Relaxed point defects in NbSi2 (P6222)

Each is one defect in a periodic cell, named by the atoms that it adds and removes. Nearby atoms may have rearranged, and its site needn't be the most stable one. Unless it was free, the lattice is the bulk crystal's, which may come from another functional.

One interstitial H atom (HNb12Si24), relaxed in r2SCAN with the lattice free:
37
Lattice="-9.6027 -0.0084 0.0011 14.4033 0.0115 6.5853 -4.7941 8.3201 -0.0007" pbc="T T T"
Nb -2.421 -0.002 0.02
Si -9.616 1.306 0.025
Si -7.231 2.845 0.031
Si -2.379 2.845 0.047
Nb -9.611 4.149 0.022
Nb -4.805 4.168 0.012
Si -12.006 5.47 0.023
Si -7.208 5.477 0.015
Si -9.611 6.956 0.017
Si -4.811 7.001 0.018
Nb -12.009 8.312 0.021
Si -4.831 1.185 0.077
Si -1.156 0.656 2.214
Si 3.618 0.654 2.245
Nb -3.62 2.072 2.214
Nb 1.187 2.08 2.224
Si -6.068 3.494 2.213
Si -1.264 3.497 2.225
Si -3.548 4.81 2.215
Si 1.245 4.842 2.19
Nb -6.012 6.237 2.211
Nb -1.21 6.238 2.217
Si -8.472 7.655 2.219
Si -3.673 7.65 2.208
Si 1.133 0.621 4.39
Si 5.923 0.661 4.412
Nb 3.583 2.085 4.416
Nb 8.38 2.07 4.42
Si 6.044 3.5 4.408
Si 1.352 3.575 4.359
Si -1.288 4.822 4.404
Si 3.566 4.84 4.41
Nb 1.191 6.236 4.41
Nb 5.992 6.239 4.406
Si -1.148 7.657 4.416
Si 3.649 7.656 4.406
H 9.839 2.632 5.51

One interstitial Ni atom (Nb24NiSi48), relaxed in r2SCAN with the lattice free:
73
Lattice="4.8168 8.3429 0 4.8051 -8.3361 0 0 0 -13.2494" pbc="T T T"
Si 3.522 -4.844 -11.071
Si 6.075 -3.486 -11.085
Nb 3.612 -2.092 -11.06
Nb 8.416 -2.062 -11.105
Si 1.133 -0.668 -11.057
Si 5.953 -0.66 -11.059
Si 3.664 0.651 -11.059
Si 8.484 0.659 -11.057
Nb 1.201 2.053 -11.105
Nb 6.005 2.083 -11.06
Si 3.542 3.477 -11.085
Si 6.095 4.835 -11.071
Si 5.741 -4.864 -9.047
Si 3.876 4.855 -9.047
Nb 5.985 -2.077 -8.866
Si 3.672 -0.651 -8.856
Si 5.945 0.642 -8.856
Nb 3.633 2.068 -8.866
Si 3.533 -3.505 -8.838
Nb 1.231 -2.075 -8.849
Si 8.472 -0.673 -8.839
Si 1.145 0.664 -8.839
Nb 8.386 2.066 -8.849
Si 6.084 3.496 -8.838
Ni 2.406 4.164 -7.733
Si 4.811 -7.014 -6.626
Nb 4.783 -4.158 -6.6
Si 2.392 -2.868 -6.61
Si 4.794 -1.321 -6.628
Nb 2.405 -0.042 -6.617
Nb 7.213 0.033 -6.617
Si 4.823 1.312 -6.628
Si 7.225 2.859 -6.61
Nb 4.834 4.149 -6.6
Si 4.806 7.005 -6.626
Si 7.075 -2.553 -6.419
Si 2.542 2.544 -6.419
Nb 5.985 -6.271 -4.36
Si 3.54 -4.839 -4.406
Si 6.049 -3.532 -4.38
Nb 3.61 -2.096 -4.405
Si 1.137 -0.661 -4.409
Si 5.948 -0.643 -4.395
Si 3.669 0.634 -4.395
Si 8.48 0.652 -4.409
Nb 6.007 2.087 -4.405
Si 3.569 3.523 -4.38
Si 6.077 4.83 -4.406
Nb 3.632 6.262 -4.36
Si 6.067 -4.834 -2.191
Si 3.541 -3.517 -2.206
Nb 6.01 -2.084 -2.209
Si 3.662 -0.669 -2.203
Si 8.476 -0.645 -2.196
Si 1.141 0.636 -2.196
Si 5.955 0.66 -2.203
Nb 3.607 2.075 -2.209
Nb 8.419 2.086 -2.213
Si 6.076 3.508 -2.206
Si 3.55 4.825 -2.191
Nb 6.014 6.248 -2.213
Si 4.789 -7.032 -0.02
Nb 4.801 -4.177 -0.007
Si 2.403 -2.85 -0.014
Si 7.211 -2.851 -0.025
Si 4.808 -1.322 -0.01
Nb 2.405 -0.004 -0.004
Nb 7.212 -0.005 -0.004
Si 4.809 1.313 -0.01
Si 2.406 2.842 -0.025
Si 7.215 2.841 -0.014
Nb 4.816 4.168 -0.007
Si 4.828 7.023 -0.02

One interstitial B atom (BNb24Si48), relaxed in r2SCAN with the lattice free:
73
Lattice="-4.7979 -8.3059 0 -9.5958 0 0 0 0 -13.2133" pbc="T T T"
Si -6.071 -7.413 -11.199
Si -8.319 -0.895 -11.199
Si -10.738 -7.647 -11.02
Nb -8.404 -6.226 -11.023
Nb -3.624 -6.248 -11.015
Si -10.863 -4.817 -11.026
Si -6.049 -4.788 -11.012
Si -8.341 -3.52 -11.012
Si -3.527 -3.491 -11.026
Nb -10.767 -2.06 -11.015
Nb -5.987 -2.082 -11.023
Si -3.652 -0.661 -11.02
B -9.594 -0.001 -9.915
Si -8.45 -7.647 -8.81
Nb -10.785 -6.226 -8.808
Nb -5.969 -6.248 -8.816
Si -8.325 -4.817 -8.805
Si -3.543 -4.788 -8.818
Si -10.847 -3.52 -8.818
Si -6.065 -3.491 -8.805
Nb -8.422 -2.06 -8.816
Nb -3.606 -2.082 -8.808
Si -5.941 -0.661 -8.81
Si -13.117 -7.413 -8.631
Si -1.274 -0.895 -8.631
Nb -7.205 -8.291 -6.581
Si -9.6 -6.994 -6.607
Si -4.826 -6.974 -6.572
Si -11.983 -5.457 -6.595
Si -7.19 -5.469 -6.617
Nb -9.592 -4.157 -6.608
Nb -4.799 -4.151 -6.608
Si -2.408 -2.851 -6.595
Si -7.2 -2.839 -6.617
Si -9.565 -1.334 -6.572
Si -4.79 -1.314 -6.607
Nb -7.186 -0.017 -6.581
Si -5.94 -7.651 -4.393
Si -10.728 -7.642 -4.4
Nb -13.191 -6.229 -4.409
Nb -8.392 -6.23 -4.414
Si -10.848 -4.812 -4.403
Si -6.057 -4.81 -4.41
Si -8.334 -3.498 -4.41
Si -3.543 -3.497 -4.403
Nb -10.795 -2.079 -4.409
Nb -5.999 -2.078 -4.414
Si -8.451 -0.657 -4.393
Si -3.663 -0.666 -4.4
Si -13.249 -7.651 -2.225
Si -8.461 -7.642 -2.217
Nb -10.797 -6.23 -2.204
Nb -5.997 -6.229 -2.208
Si -8.341 -4.812 -2.214
Si -3.536 -4.81 -2.208
Si -10.855 -3.498 -2.208
Si -6.05 -3.497 -2.214
Nb -8.393 -2.079 -2.208
Nb -3.594 -2.078 -2.204
Si -5.93 -0.666 -2.217
Si -1.142 -0.657 -2.225
Nb -11.984 -8.291 -0.036
Si -9.588 -6.994 -0.01
Si -4.767 -6.974 -0.045
Si -11.998 -5.469 0
Si -7.206 -5.457 -0.022
Nb -9.597 -4.157 -0.009
Nb -4.794 -4.151 -0.009
Si -7.185 -2.851 -0.022
Si -2.392 -2.839 0
Si -9.624 -1.334 -0.045
Si -4.802 -1.314 -0.01
Nb -2.407 -0.017 -0.036

One interstitial C atom (CNb24Si48), relaxed in r2SCAN with the lattice free:
73
Lattice="-4.7895 -8.3146 0 -9.579 0 0 0 0 -13.2008" pbc="T T T"
Si -6.024 -7.395 -11.174
Si -8.341 -0.922 -11.174
Si -10.718 -7.656 -11.009
Nb -8.377 -6.24 -11.006
Nb -3.615 -6.235 -11.011
Si -10.844 -4.824 -11.016
Si -6.035 -4.783 -11.002
Si -8.33 -3.534 -11.002
Si -3.521 -3.493 -11.016
Nb -10.75 -2.082 -11.011
Nb -5.989 -2.077 -11.006
Si -3.648 -0.661 -11.009
C -9.577 -0.001 -9.906
Si -8.437 -7.656 -8.803
Nb -10.778 -6.24 -8.806
Nb -5.961 -6.235 -8.801
Si -8.311 -4.824 -8.795
Si -3.541 -4.783 -8.81
Si -10.824 -3.534 -8.81
Si -6.055 -3.493 -8.795
Nb -8.405 -2.082 -8.801
Nb -3.587 -2.077 -8.806
Si -5.928 -0.661 -8.803
Si -13.131 -7.395 -8.638
Si -1.235 -0.922 -8.638
Nb -7.181 -8.296 -6.596
Si -9.585 -7.002 -6.604
Si -4.824 -6.977 -6.564
Si -11.965 -5.466 -6.593
Si -7.178 -5.472 -6.608
Nb -9.574 -4.164 -6.602
Nb -4.791 -4.153 -6.602
Si -2.4 -2.851 -6.593
Si -7.187 -2.845 -6.608
Si -9.541 -1.34 -6.564
Si -4.78 -1.315 -6.604
Nb -7.184 -0.021 -6.596
Si -10.715 -7.653 -4.401
Si -5.932 -7.662 -4.389
Nb -8.38 -6.239 -4.409
Nb -3.592 -6.235 -4.405
Si -10.829 -4.818 -4.399
Si -6.044 -4.815 -4.404
Si -8.321 -3.502 -4.404
Si -3.536 -3.499 -4.399
Nb -10.773 -2.082 -4.405
Nb -5.986 -2.078 -4.409
Si -8.433 -0.655 -4.389
Si -3.651 -0.664 -4.401
Si -13.223 -7.662 -2.222
Si -8.44 -7.653 -2.21
Nb -10.775 -6.239 -2.202
Nb -5.984 -6.235 -2.206
Si -8.326 -4.818 -2.212
Si -3.532 -4.815 -2.207
Si -10.834 -3.502 -2.207
Si -6.04 -3.499 -2.212
Nb -8.382 -2.082 -2.206
Nb -3.59 -2.078 -2.202
Si -5.925 -0.664 -2.21
Si -1.143 -0.655 -2.222
Nb -11.974 -8.296 -0.015
Si -9.57 -7.002 -0.007
Si -4.752 -6.977 -0.047
Si -11.977 -5.472 -0.003
Si -7.19 -5.466 -0.018
Nb -9.581 -4.164 -0.009
Nb -4.785 -4.153 -0.009
Si -7.176 -2.851 -0.018
Si -2.388 -2.845 -0.003
Si -9.614 -1.34 -0.047
Si -4.796 -1.315 -0.007
Nb -2.392 -0.021 -0.015

One interstitial N atom (NNb24Si48), relaxed in r2SCAN with the lattice free:
73
Lattice="9.5839 0.0181 0 4.7763 -8.3167 0 0 0 -13.2496" pbc="T T T"
Nb 5.986 -6.236 -11.263
Si 8.436 -7.658 -11.067
Si 13.229 -7.649 -11.07
Si 3.537 -4.814 -11.067
Si 8.327 -4.804 -11.07
Si 6.061 -3.498 -11.061
Si 10.854 -3.492 -11.062
Nb 8.39 -2.068 -11.056
Si 1.136 -0.657 -11.061
Si 5.926 -0.645 -11.062
Nb 10.778 -6.227 -11.037
Nb 3.598 -2.077 -11.048
N 5.986 -6.236 -9.225
Si 8.377 -3.489 -8.863
Nb 1.214 -2.092 -8.858
Nb 5.983 -2.063 -8.858
Si 8.404 -0.648 -8.863
Si 10.698 -7.642 -8.836
Nb 3.669 -6.244 -8.826
Nb 8.304 -6.227 -8.826
Si 10.858 -4.812 -8.836
Si 3.573 -3.511 -8.846
Si 3.623 -0.644 -8.846
Si 5.791 -7.84 -8.611
Si 6.182 -4.631 -8.611
Si 9.575 -6.989 -6.637
Si 11.982 -5.464 -6.637
Nb 4.783 -4.136 -6.571
Nb 9.598 -4.137 -6.626
Si 2.397 -2.841 -6.626
Si 7.193 -2.798 -6.62
Si 4.8 -1.314 -6.626
Si 9.588 -1.339 -6.62
Nb 2.413 -0.019 -6.571
Nb 7.183 0 -6.626
Si 4.734 -6.982 -6.538
Si 7.239 -5.49 -6.538
Si 8.449 -7.658 -4.403
Si 13.209 -7.664 -4.407
Nb 5.986 -6.236 -4.393
Nb 10.778 -6.227 -4.425
Si 3.524 -4.813 -4.403
Si 8.347 -4.79 -4.407
Si 6.067 -3.491 -4.407
Si 10.847 -3.489 -4.42
Nb 3.598 -2.077 -4.415
Nb 8.39 -2.068 -4.412
Si 1.13 -0.664 -4.407
Si 5.934 -0.648 -4.42
Si 5.927 -7.673 -2.226
Si 10.718 -7.649 -2.219
Nb 8.392 -6.229 -2.233
Nb 13.165 -6.224 -2.233
Si 6.046 -4.798 -2.226
Si 10.839 -4.805 -2.219
Si 3.542 -3.5 -2.215
Si 8.335 -3.484 -2.214
Nb 1.203 -2.09 -2.22
Nb 5.993 -2.065 -2.22
Si 3.654 -0.655 -2.215
Si 8.445 -0.652 -2.214
Si 4.759 -7.022 -0.082
Si 7.214 -5.449 -0.082
Nb 7.172 -8.292 -0.022
Si 9.584 -6.989 -0.012
Si 11.972 -5.465 -0.012
Nb 4.801 -4.179 -0.022
Nb 9.593 -4.133 -0.014
Si 2.409 -2.843 -0.012
Si 7.188 -2.817 -0.016
Si 4.788 -1.312 -0.012
Si 9.593 -1.319 -0.016
Nb 7.188 -0.004 -0.014

One interstitial Cl atom (ClNb24Si48), relaxed in r2SCAN with the lattice free:
73
Lattice="9.6375 0.0085 0.0153 4.8114 -8.3632 0.0049 -0.021 -0.0042 -13.2911" pbc="T T T"
Cl 8.077 -7.332 -11.608
Si 6.061 -1.025 -11.363
Si 13.254 -7.665 -11.091
Nb 5.995 -6.262 -11.144
Nb 10.818 -6.2 -11.096
Si 3.494 -4.824 -11.096
Si 6.034 -3.559 -11.068
Si 10.861 -3.486 -11.086
Nb 3.588 -2.143 -11.101
Nb 8.388 -2.067 -11.083
Si 1.041 -0.723 -11.115
Si 8.372 -4.722 -11.008
Si 9.478 -8.228 -10.05
Si 5.963 -7.669 -8.87
Nb 3.611 -6.242 -8.879
Si 10.871 -4.778 -8.852
Si 3.54 -3.556 -8.866
Nb 5.978 -2.056 -8.852
Si 8.461 -0.628 -8.854
Si 6.068 -4.832 -8.842
Si 8.327 -3.448 -8.824
Nb 10.776 -2.085 -8.838
Nb 8.447 -6.183 -8.747
Si 10.966 -7.36 -8.602
Si 3.434 -1.022 -8.625
Si 4.794 -7.017 -6.653
Nb 12.044 -8.357 -6.585
Nb 7.183 -8.318 -6.6
Si 9.58 -7.012 -6.586
Si 7.194 -5.464 -6.624
Si 12.046 -5.46 -6.619
Nb 9.602 -4.155 -6.637
Nb 4.791 -4.142 -6.639
Si 2.36 -2.861 -6.63
Si 7.189 -2.822 -6.645
Si 4.833 -1.301 -6.61
Si 9.62 -1.282 -6.636
Si 8.46 -7.672 -4.421
Si 13.3 -7.662 -4.425
Nb 5.994 -6.246 -4.443
Nb 10.822 -6.237 -4.438
Si 3.532 -4.816 -4.439
Si 8.34 -4.809 -4.438
Si 6.06 -3.49 -4.439
Si 10.865 -3.49 -4.431
Nb 3.582 -2.069 -4.447
Nb 8.404 -2.061 -4.44
Si 1.113 -0.651 -4.441
Si 5.942 -0.649 -4.433
Si 5.918 -7.671 -2.259
Si 10.794 -7.696 -2.304
Si 6.02 -4.809 -2.257
Si 3.639 -0.63 -2.275
Nb 8.39 -6.238 -2.242
Nb 13.227 -6.239 -2.232
Si 10.874 -4.815 -2.235
Si 3.521 -3.497 -2.244
Si 8.35 -3.494 -2.244
Nb 6.001 -2.058 -2.232
Nb 10.819 -2.07 -2.234
Si 8.473 -0.638 -2.246
Si 9.831 -6.867 -0.233
Nb 12.023 -8.314 -0.058
Si 7.144 -5.355 -0.103
Si 4.722 -1.339 -0.086
Nb 2.307 -0.066 -0.116
Si 4.78 -7.028 -0.042
Si 12.059 -5.455 -0.021
Nb 9.609 -4.181 -0.007
Nb 4.779 -4.138 -0.028
Si 2.366 -2.851 -0.03
Si 7.224 -2.833 -0.041
Si 9.579 -1.313 -0.036
